Relaxed surfaces of Co5Ga (C2/m)

Miller indices refer to the conventional cell with roughly a = 7.9 Å, b = 3.6 Å, c = 5.0 Å, beta = 108.0°. A slab's termination, or an adsorbate's site, needn't be the most stable one. Unless it was free, the lattice is the bulk crystal's, which may come from another functional.

A (11-2) slab with Ga4 beyond the crystal's formula (Co25Ga9, net moment 41.7 μB), relaxed in r2SCAN:
34
Lattice="4.3675 0 0 -0.0058 7.5451 0 0 0 30.4676" pbc="T T F"
Ga 3.537 1.101 9.146
Ga 1.334 7.411 9.159
Ga 2.185 3.735 10.862
Co 4.341 2.47 11.116
Co 2.171 1.224 11.215
Co 0.013 4.987 11.158
Co 2.178 6.262 11.166
Co 4.349 7.493 11.217
Co 2.921 0.019 13.187
Co 0.767 1.306 13.156
Co 2.94 2.538 13.151
Co 0.749 3.747 13.161
Co 2.933 4.996 13.174
Ga 0.742 6.286 13.229
Ga 3.675 1.271 15.234
Co 1.511 2.542 15.186
Co 3.718 3.821 15.194
Co 1.488 5.044 15.234
Co 1.471 0.001 15.282
Co 3.627 6.267 15.274
Ga 2.234 3.802 17.239
Co 0.043 0.004 17.316
Co 2.216 1.236 17.312
Co 0.061 2.524 17.28
Co 0.043 5.091 17.294
Co 2.227 6.341 17.307
Co 0.811 1.319 19.253
Co 2.995 2.595 19.25
Co 0.798 3.826 19.302
Co 2.964 5.101 19.31
Co 3.009 0.073 19.351
Ga 0.792 6.353 19.606
Ga 3.812 1.441 21.322
Ga 1.642 2.677 21.309

A (11-2) slab with Ga6 beyond the crystal's formula (Co50Ga16, net moment 84.5 μB), relaxed in r2SCAN:
66
Lattice="7.5451 0 0 0.0067 8.7351 0 0 0 30.4676" pbc="T T F"
Ga 7.15 1.206 9.183
Ga 1.205 5.14 9.202
Ga 0.059 7.416 9.161
Ga 3.721 2.189 10.844
Ga 3.774 6.538 10.879
Co 5.013 0.002 11.147
Co 1.17 2.182 11.125
Co 2.487 4.375 11.107
Co 2.501 0.002 11.186
Co 6.255 2.214 11.162
Co 4.993 4.356 11.214
Co 7.494 4.372 11.171
Co 6.298 6.53 11.175
Co 1.24 6.579 11.246
Co 0.024 8.719 11.244
Co 2.53 1.431 13.126
Co 1.315 3.588 13.127
Co 2.551 5.775 13.145
Co 4.99 1.442 13.163
Co 0.009 1.455 13.172
Co 3.753 3.607 13.171
Ga 6.301 3.627 13.23
Co 0.031 5.81 13.179
Co 5.006 5.802 13.195
Co 1.34 7.961 13.19
Co 3.764 7.975 13.172
Ga 6.294 7.994 13.227
Co 3.815 0.65 15.182
Ga 1.268 0.703 15.239
Co 2.543 2.855 15.192
Co 5.046 2.875 15.234
Ga 1.279 5.047 15.229
Co 3.826 5.015 15.201
Co 2.554 7.22 15.192
Co 5.05 7.243 15.234
Co 6.267 0.736 15.266
Co 0.004 2.896 15.276
Co 6.277 5.101 15.286
Co 7.545 7.266 15.276
Ga 3.791 2.124 17.238
Ga 3.805 6.492 17.241
Co 6.34 2.144 17.297
Co 1.232 2.163 17.341
Co 0.017 4.32 17.342
Co 2.538 4.296 17.295
Co 5.103 4.309 17.305
Co 1.214 6.525 17.277
Co 6.335 6.511 17.295
Co 2.523 8.676 17.288
Co 5.093 8.684 17.273
Co 7.548 8.711 17.323
Co 2.53 5.766 19.224
Co 1.313 7.907 19.222
Co 2.598 1.379 19.296
Co 5.099 1.395 19.253
Co 3.837 3.537 19.306
Co 1.377 3.569 19.343
Co 0.047 5.749 19.282
Co 5.079 5.749 19.321
Co 3.801 7.956 19.292
Co 0.06 1.375 19.361
Ga 6.371 3.561 19.623
Ga 6.325 7.948 19.589
Ga 1.343 0.611 21.265
Ga 2.942 4.544 21.284
Ga 2.495 7.069 21.307

A (11-2) slab with Co2Ga8 beyond the crystal's formula (Co52Ga18, net moment 87.2 μB), relaxed in r2SCAN:
70
Lattice="4.3675 0 0 -0.0115 15.0902 0 0 0 30.4676" pbc="T T F"
Ga 3.632 6.179 9.141
Ga 3.653 8.814 9.137
Ga 3.517 1.09 9.156
Co 1.469 7.501 9.229
Ga 1.303 14.959 9.166
Ga 2.165 3.705 10.9
Ga 2.198 11.32 10.869
Co 4.333 2.454 11.139
Co 0.003 4.952 11.14
Co 2.152 8.794 11.139
Co 4.358 10.071 11.117
Co 2.168 1.221 11.231
Co 2.173 6.233 11.153
Co 4.356 7.533 11.208
Co 0.022 12.562 11.151
Co 2.176 13.829 11.17
Co 4.342 15.047 11.236
Co 2.893 7.566 13.148
Co 0.759 8.856 13.141
Co 2.932 10.084 13.126
Co 2.925 0.025 13.204
Co 0.768 1.307 13.178
Co 2.939 2.535 13.179
Co 0.744 3.74 13.186
Co 2.927 4.991 13.184
Ga 0.728 6.277 13.205
Co 0.748 11.304 13.158
Co 2.933 12.556 13.178
Ga 0.74 13.838 13.238
Co 1.507 2.546 15.213
Co 3.716 3.82 15.212
Co 1.488 5.044 15.234
Ga 3.667 8.813 15.207
Co 1.504 10.09 15.175
Co 3.707 11.362 15.177
Co 1.483 12.589 15.234
Ga 3.678 1.275 15.26
Co 3.628 6.268 15.256
Co 1.47 7.542 15.254
Co 3.625 13.816 15.29
Co 1.461 15.088 15.293
Ga 2.226 11.34 17.23
Co 0.045 0.004 17.341
Co 2.217 1.232 17.327
Co 0.083 2.522 17.32
Ga 2.249 3.811 17.263
Co 0.05 5.097 17.284
Co 2.233 6.348 17.281
Co 0.038 7.553 17.288
Co 2.208 8.781 17.289
Co 0.052 10.063 17.264
Co 0.032 12.622 17.29
Co 2.217 13.875 17.309
Co 0.809 8.867 19.236
Co 2.991 10.131 19.231
Co 0.825 1.294 19.329
Co 2.989 2.555 19.259
Co 0.804 3.855 19.315
Co 2.973 5.136 19.328
Co 3.011 7.634 19.328
Co 0.789 11.349 19.298
Co 2.943 12.616 19.317
Co 2.986 0.017 19.35
Ga 0.812 6.383 19.568
Ga 0.767 13.858 19.599
Co 1.507 2.587 21.239
Ga 3.691 1.274 21.33
Ga 3.712 3.909 21.327
Ga 3.827 8.998 21.312
Ga 1.662 10.219 21.302

A (11-2) slab with Ga2 beyond the crystal's formula (Co25Ga7, net moment 42.1 μB), relaxed in r2SCAN:
32
Lattice="4.3675 0 0 -0.0058 7.5451 0 0 0 26.3557" pbc="T T F"
Ga 0.839 6.143 7.205
Ga 3.66 1.282 8.825
Co 1.472 0.025 9.106
Co 1.492 2.535 9.149
Co 3.706 3.817 9.101
Co 3.611 6.287 9.11
Co 1.489 5.013 9.166
Co 0.024 0.022 11.091
Co 2.198 1.227 11.137
Co 0.002 2.487 11.118
Co 4.36 5.065 11.098
Co 2.224 6.351 11.096
Ga 2.185 3.772 11.175
Co 0.796 1.301 13.145
Co 2.957 0.023 13.153
Co 2.939 2.526 13.178
Co 0.714 3.751 13.211
Co 2.921 5.029 13.203
Ga 0.752 6.299 13.178
Ga 3.692 1.28 15.181
Co 1.508 2.566 15.237
Co 3.679 3.825 15.219
Co 1.486 5.03 15.265
Co 3.648 6.246 15.26
Co 1.512 7.533 15.258
Co 0.021 0.04 17.189
Co 0.018 2.517 17.207
Co 0.038 5.027 17.25
Co 2.261 6.31 17.246
Co 2.172 1.236 17.255
Ga 2.217 3.77 17.531
Ga 0.665 6.455 19.151

A (11-2) slab with Co2Ga6 beyond the crystal's formula (Co52Ga16, net moment 87.9 μB), relaxed in r2SCAN:
68
Lattice="4.3675 0 0 -0.0115 15.0902 0 0 0 30.4676" pbc="T T F"
Ga 3.672 1.3 9.135
Co 1.488 0 9.225
Ga 3.637 13.753 9.15
Ga 3.668 8.572 9.264
Ga 2.219 3.798 10.871
Ga 2.177 11.288 10.911
Co 2.168 1.275 11.139
Co 0.006 2.547 11.124
Co 2.242 6.331 11.149
Co -0.001 12.522 11.147
Co 0.002 0.012 11.211
Co 0.06 5.041 11.202
Co 0.033 7.498 11.229
Co 2.131 8.772 11.186
Co -0.006 10.033 11.156
Co 2.174 13.81 11.155
Co 0.77 1.321 13.145
Co 2.937 2.555 13.137
Co 2.894 0.031 13.152
Co 0.756 3.759 13.179
Co 2.936 5.018 13.172
Ga 0.75 6.3 13.246
Co 2.921 7.584 13.164
Co 0.77 8.863 13.172
Co 2.942 10.074 13.157
Co 0.737 11.285 13.189
Co 2.916 12.545 13.19
Ga 0.714 13.827 13.204
Ga 3.672 1.271 15.212
Co 1.504 2.538 15.194
Co 3.713 3.818 15.188
Co 1.488 5.044 15.234
Co 1.505 10.096 15.211
Co 3.709 11.362 15.201
Co 1.483 12.589 15.234
Co 3.631 6.27 15.279
Co 1.472 7.55 15.274
Ga 3.672 8.816 15.256
Co 3.624 13.816 15.267
Co 1.46 15.082 15.257
Ga 2.227 3.788 17.221
Co 0.035 0.014 17.31
Co 2.207 1.225 17.296
Co 0.056 2.504 17.304
Co 0.041 5.07 17.296
Co 2.221 6.329 17.289
Co 0.039 7.533 17.33
Co 2.207 8.767 17.322
Co 0.082 10.057 17.315
Ga 2.251 11.351 17.264
Co 0.049 12.633 17.278
Co 2.228 13.893 17.279
Co 2.944 2.59 19.239
Co 2.982 0.055 19.312
Co 0.846 1.316 19.282
Co 0.735 3.757 19.319
Co 2.916 5.047 19.265
Co 2.971 7.541 19.344
Co 0.809 8.813 19.328
Co 2.975 10.076 19.257
Co 0.791 11.368 19.312
Co 2.966 12.656 19.321
Ga 0.757 6.29 19.596
Ga 0.789 13.89 19.557
Ga 3.676 1.516 21.204
Co 1.489 10.088 21.243
Ga 3.672 8.788 21.332
Ga 3.695 11.426 21.318

A (11-2) slab with Co2Ga6 beyond the crystal's formula (Co52Ga16, net moment 86.4 μB), relaxed in r2SCAN:
68
Lattice="4.3675 0 0 -0.0115 15.0902 0 0 0 28.4117" pbc="T T F"
Ga 0.794 6.036 7.175
Ga 3.601 1.4 8.797
Co 1.445 2.593 9.125
Co 3.69 3.859 9.099
Co 3.591 6.248 9.112
Ga 3.548 13.889 9.135
Co 1.404 0.174 9.211
Co 1.472 5.007 9.183
Co 1.416 7.45 9.159
Ga 3.597 8.731 9.153
Ga 2.164 11.312 10.892
Co 0.021 2.452 11.106
Co 0.009 5.065 11.129
Co 2.229 6.349 11.133
Co 4.352 10.079 11.12
Co 4.355 12.552 11.126
Co 2.165 13.808 11.134
Co 2.224 1.195 11.164
Ga 2.211 3.755 11.165
Co 0.026 7.562 11.16
Co 2.162 8.816 11.162
Co 0.001 15.082 11.173
Co 0.774 8.879 13.139
Co 2.938 10.093 13.149
Co 0.79 1.292 13.154
Co 2.946 2.522 13.178
Co 0.723 3.75 13.193
Co 2.925 5.031 13.21
Ga 0.746 6.312 13.202
Co 2.934 7.601 13.156
Co 0.733 11.306 13.196
Co 2.92 12.549 13.194
Ga 0.735 13.827 13.197
Co 2.921 15.087 13.172
Ga 3.681 1.258 15.21
Co 1.503 2.539 15.201
Co 3.704 3.82 15.219
Co 1.481 5.048 15.233
Co 1.495 7.573 15.239
Ga 3.681 8.833 15.214
Co 1.495 10.112 15.217
Co 3.683 11.355 15.215
Co 3.637 6.278 15.258
Co 1.478 12.567 15.262
Co 3.642 13.781 15.273
Co 1.482 15.059 15.256
Ga 2.216 3.815 17.246
Co 2.203 6.375 17.247
Co 0.047 7.579 17.239
Co 2.253 13.844 17.249
Co 0.034 0.008 17.251
Co 2.198 1.221 17.279
Co 0.051 2.505 17.282
Co 0.038 5.118 17.306
Co 2.251 8.852 17.277
Co 0.061 10.109 17.286
Co 0.063 12.581 17.291
Ga 2.251 11.348 17.52
Co 2.955 2.563 19.229
Co 3.023 7.396 19.2
Co 3.011 0.12 19.253
Co 0.836 1.322 19.299
Co 0.738 3.711 19.312
Co 2.982 4.977 19.286
Ga 0.867 8.772 19.276
Ga 0.819 13.929 19.259
Ga 0.826 6.17 19.614
Ga 3.633 1.535 21.236

A (11-2) slab with Co2Ga4 beyond the crystal's formula (Co22Ga8, net moment 36.7 μB), relaxed in r2SCAN:
30
Lattice="4.3675 0 0 -0.0058 7.5451 0 0 0 28.4117" pbc="T T F"
Ga 3.669 6.195 9.142
Ga 3.694 1.284 9.154
Co 1.498 7.522 9.218
Ga 2.199 3.751 10.908
Co 2.18 1.251 11.15
Co 2.198 6.263 11.148
Co 0.011 2.511 11.157
Co 0.035 4.99 11.152
Co 0.017 7.539 11.216
Co 2.92 0.024 13.148
Co 0.782 1.314 13.157
Co 2.935 2.542 13.157
Co 0.742 3.755 13.203
Co 2.928 5.002 13.185
Ga 0.746 6.288 13.218
Ga 3.681 1.282 15.193
Co 1.499 2.568 15.227
Co 3.685 3.815 15.208
Co 1.513 0.001 15.264
Co 1.492 5.028 15.255
Co 3.645 6.256 15.254
Co 0.043 0.031 17.195
Co 2.229 1.307 17.263
Co 0.025 2.581 17.26
Co 0.049 5.059 17.255
Co 2.247 6.319 17.262
Ga 2.228 3.819 17.504
Co 2.929 0.048 19.193
Ga 0.759 1.376 19.27
Ga 0.733 6.286 19.258

A (11-2) slab with Ga2 beyond the crystal's formula (Co50Ga12, net moment 85.9 μB), relaxed in r2SCAN:
62
Lattice="4.3675 0 0 -0.0115 15.0902 0 0 0 26.3557" pbc="T T F"
Ga 0.836 13.665 7.212
Ga 3.654 1.252 8.821
Ga 3.645 8.791 8.794
Co 1.462 0.008 9.116
Co 3.711 3.778 9.119
Co 3.681 6.274 9.13
Co 1.45 7.49 9.094
Co 3.673 11.334 9.111
Co 3.595 13.815 9.119
Co 1.497 2.515 9.155
Co 1.486 5.049 9.159
Co 1.483 10.033 9.163
Co 1.466 12.525 9.177
Co 0.008 0.017 11.101
Co 2.187 1.229 11.142
Co 4.357 2.487 11.118
Co 4.358 5.07 11.093
Co 2.246 6.358 11.068
Co 0.031 7.59 11.058
Co 2.206 8.779 11.134
Co -0.005 10.038 11.124
Co 4.342 12.61 11.11
Co 2.198 13.893 11.111
Ga 2.174 3.786 11.164
Ga 2.173 11.323 11.192
Co 0.789 1.302 13.144
Co 2.97 7.566 13.132
Co 0.798 8.845 13.137
Co 2.945 0.03 13.157
Co 2.939 2.526 13.178
Co 0.721 3.751 13.212
Co 2.933 5.023 13.199
Ga 0.774 6.301 13.152
Co 2.933 10.071 13.178
Co 0.7 11.297 13.219
Co 2.896 12.576 13.224
Ga 0.724 13.842 13.203
Ga 3.704 1.266 15.191
Co 1.521 2.565 15.238
Co 3.691 3.823 15.213
Co 3.668 6.249 15.245
Co 1.524 7.533 15.246
Ga 3.693 8.819 15.163
Co 1.504 10.104 15.232
Co 3.66 11.363 15.222
Co 1.502 5.035 15.255
Co 1.467 12.552 15.297
Co 3.62 13.784 15.287
Co 1.508 15.072 15.263
Co 0.024 0.004 17.196
Co 2.167 1.274 17.237
Co 0.013 2.537 17.201
Co 0.049 5.045 17.24
Co 2.272 6.328 17.237
Co 0.033 7.618 17.179
Co 2.193 8.808 17.245
Co 0.016 10.109 17.193
Co 2.185 13.869 17.226
Co 0.048 12.652 17.261
Ga 2.224 3.8 17.535
Ga 2.221 11.352 17.562
Ga 0.663 6.477 19.144
